Relaxed structures: P4/nmm TaMoN(001) on I-4 ZnAl2Te4(100)

8 cells of TaMoN(001) on 1 of ZnAl2Te4(100), with [100] along [010]; the film is strained by −2.2% and −3.7% in the plane and +2.2% along its normal. The learned potential PET-MAD placed the film on the substrate, for up to three pairs of terminations. DFT then relaxed up to 6 Å on each side of the interface, with the rest of the substrate held and the rest of the film rigid, and the same atoms of each slab alone.

The interface (12 Al, 32 Mo, 32 N, 32 Ta, 24 Te and 6 Zn atoms), relaxed in r2SCAN+rVV10:
138
Lattice="6.006 0 0 0 11.8358 0 0 0 50.4" pbc="T T F"
Te 4.556 7.337 7.647
Te 1.445 10.41 7.73
Al 5.968 8.815 9.152
Zn 3.402 6.426 9.674
Al 2.594 11.357 9.744
Te 1.428 1.603 10.752
Te 4.589 4.353 10.782
Te 1.482 7.556 10.983
Te 4.514 10.209 10.973
Zn 6.002 0.029 12.391
Al 3.015 2.972 12.383
Al 0.005 5.905 12.378
Te 4.437 7.488 13.792
Te 1.59 10.266 13.812
Te 1.413 4.348 13.948
Te 4.572 1.57 13.968
Al 3.003 0 15.381
Zn 3.003 5.918 15.381
Al 0 8.877 15.381
Te 1.434 1.57 16.795
Te 4.593 4.348 16.815
Te 1.569 7.488 16.971
Te 4.416 10.266 16.951
Zn 0 0 18.384
Al 3.003 2.959 18.384
Al 0 5.918 18.384
Te 4.437 7.488 19.798
Te 1.59 10.266 19.818
Te 4.572 1.57 19.974
Te 1.413 4.348 19.954
Al 3.037 11.777 21.326
Al 0.043 8.813 21.387
Zn 2.883 6.016 21.499
Te 1.56 1.707 22.536
Te 4.669 4.713 22.923
Te 4.408 10.182 22.93
Te 1.428 7.558 23.186
Zn 5.808 0.356 23.73
Al 3.099 3.114 24.19
Al 5.551 6.368 25.002
Te 4.215 1.186 25.543
Te 1.355 4.377 25.583
N 3.32 5.593 28.13
N 0.324 8.568 28.066
N 3.305 8.569 28.052
N 0.315 11.504 28.109
N 0.301 2.628 28.194
N 3.297 2.642 28.191
N 0.304 5.599 28.184
Ta 4.829 7.064 28.236
N 3.297 11.496 28.18
Ta 4.801 1.169 28.383
Ta 1.797 4.124 28.369
Ta 1.821 7.07 28.432
Ta 1.807 10.026 28.442
Ta 1.806 1.159 28.485
Ta 4.809 4.116 28.476
Ta 4.812 10.028 28.462
Mo 0.302 5.609 30.347
Mo 3.317 5.611 30.333
Mo 0.297 8.542 30.303
Mo 3.317 8.541 30.301
Mo 0.302 11.51 30.337
Mo 0.304 2.638 30.37
Mo 3.308 2.64 30.367
Mo 3.31 11.509 30.359
Mo 1.805 1.153 31.888
Mo 4.811 1.153 31.892
Mo 1.809 4.125 31.888
Mo 4.809 4.124 31.885
Mo 1.808 7.083 31.877
Mo 4.808 7.083 31.887
Mo 1.805 10.026 31.876
Mo 4.811 10.026 31.877
Ta 0.306 2.637 33.757
Ta 3.309 2.637 33.757
Ta 0.306 5.596 33.757
Ta 3.309 5.596 33.757
Ta 0.306 8.555 33.757
Ta 3.309 8.555 33.757
Ta 0.306 11.514 33.757
Ta 3.309 11.514 33.757
N 1.808 1.158 34.113
N 4.811 1.158 34.113
N 1.808 4.117 34.113
N 4.811 4.117 34.113
N 1.808 7.076 34.113
N 4.811 7.076 34.113
N 1.808 10.035 34.113
N 4.811 10.035 34.113
N 0.306 2.638 36.052
N 3.309 2.638 36.052
N 0.306 5.597 36.052
N 3.309 5.597 36.052
N 0.306 8.556 36.052
N 3.309 8.556 36.052
N 0.306 11.515 36.052
N 3.309 11.515 36.052
Ta 1.807 1.158 36.406
Ta 4.81 1.158 36.406
Ta 1.807 4.117 36.406
Ta 4.81 4.117 36.406
Ta 1.807 7.076 36.406
Ta 4.81 7.076 36.406
Ta 1.807 10.035 36.406
Ta 4.81 10.035 36.406
Mo 0.302 2.636 38.253
Mo 3.305 2.636 38.253
Mo 0.302 5.595 38.253
Mo 3.305 5.595 38.253
Mo 0.302 8.554 38.253
Mo 3.305 8.554 38.253
Mo 0.302 11.513 38.253
Mo 3.305 11.513 38.253
Mo 1.803 1.157 39.8
Mo 4.806 1.157 39.8
Mo 1.803 4.116 39.8
Mo 4.806 4.116 39.8
Mo 1.803 7.075 39.8
Mo 4.806 7.075 39.8
Mo 1.803 10.034 39.8
Mo 4.806 10.034 39.8
Ta 0.304 2.634 41.683
Ta 3.308 2.634 41.683
Ta 0.304 5.593 41.683
Ta 3.308 5.593 41.683
Ta 0.304 8.552 41.683
Ta 3.308 8.552 41.683
Ta 0.304 11.511 41.683
Ta 3.308 11.511 41.683
N 1.806 1.154 42.051
N 4.809 1.154 42.051
N 1.806 4.113 42.051
N 4.809 4.113 42.051
N 1.806 7.072 42.051
N 4.809 7.072 42.051
N 1.806 10.031 42.051
N 4.809 10.031 42.051

The strained slab of P4/nmm TaMoN(001) alone (32 Mo, 32 N and 32 Ta atoms), relaxed in r2SCAN+rVV10:
96
Lattice="6.006 0 0 0 11.8358 0 0 0 28" pbc="T T F"
N 2.965 0.022 6.978
N 5.968 0.022 6.978
N 2.965 2.981 6.978
N 5.968 2.981 6.978
N 2.965 5.939 6.978
N 5.968 5.939 6.978
N 2.965 8.898 6.978
N 5.968 8.898 6.978
Ta 1.463 1.501 7.38
Ta 4.466 1.501 7.381
Ta 1.463 4.46 7.381
Ta 4.466 4.46 7.381
Ta 1.463 7.419 7.38
Ta 4.466 7.419 7.38
Ta 1.463 10.378 7.38
Ta 4.466 10.378 7.38
Mo 2.965 0.022 9.223
Mo 5.968 0.022 9.223
Mo 2.965 2.981 9.223
Mo 5.968 2.981 9.223
Mo 2.965 5.94 9.223
Mo 5.968 5.94 9.223
Mo 2.965 8.899 9.223
Mo 5.968 8.899 9.223
Mo 1.463 1.501 10.811
Mo 4.466 1.501 10.811
Mo 1.463 4.46 10.811
Mo 4.466 4.46 10.811
Mo 1.463 7.419 10.811
Mo 4.466 7.419 10.811
Mo 1.463 10.378 10.811
Mo 4.466 10.378 10.811
Ta 2.965 0.022 12.674
Ta 5.968 0.022 12.674
Ta 2.965 2.981 12.674
Ta 5.968 2.981 12.674
Ta 2.965 5.94 12.674
Ta 5.968 5.94 12.674
Ta 2.965 8.899 12.674
Ta 5.968 8.899 12.674
N 1.463 1.502 13.031
N 4.466 1.502 13.031
N 1.463 4.46 13.031
N 4.466 4.46 13.031
N 1.463 7.419 13.031
N 4.466 7.419 13.031
N 1.463 10.378 13.031
N 4.466 10.378 13.031
N 2.965 0.022 14.969
N 5.968 0.022 14.969
N 2.965 2.981 14.969
N 5.968 2.981 14.969
N 2.965 5.94 14.969
N 5.968 5.94 14.969
N 2.965 8.899 14.969
N 5.968 8.899 14.969
Ta 1.463 1.502 15.324
Ta 4.466 1.502 15.324
Ta 1.463 4.461 15.324
Ta 4.466 4.461 15.324
Ta 1.463 7.42 15.324
Ta 4.466 7.42 15.324
Ta 1.463 10.379 15.324
Ta 4.466 10.379 15.324
Mo 2.961 0.021 17.171
Mo 5.964 0.021 17.171
Mo 2.961 2.98 17.171
Mo 5.964 2.98 17.171
Mo 2.961 5.939 17.171
Mo 5.964 5.939 17.171
Mo 2.961 8.898 17.171
Mo 5.964 8.898 17.171
Mo 1.459 1.5 18.717
Mo 4.462 1.5 18.717
Mo 1.459 4.459 18.717
Mo 4.462 4.459 18.717
Mo 1.459 7.418 18.717
Mo 4.462 7.418 18.717
Mo 1.459 10.377 18.717
Mo 4.462 10.377 18.717
Ta 2.963 0.019 20.6
Ta 5.966 0.019 20.6
Ta 2.963 2.978 20.6
Ta 5.966 2.978 20.6
Ta 2.963 5.937 20.6
Ta 5.966 5.937 20.6
Ta 2.963 8.896 20.6
Ta 5.966 8.896 20.6
N 1.461 1.498 20.968
N 4.464 1.498 20.968
N 1.461 4.457 20.968
N 4.464 4.457 20.968
N 1.461 7.415 20.968
N 4.464 7.415 20.968
N 1.461 10.374 20.968
N 4.464 10.374 20.968
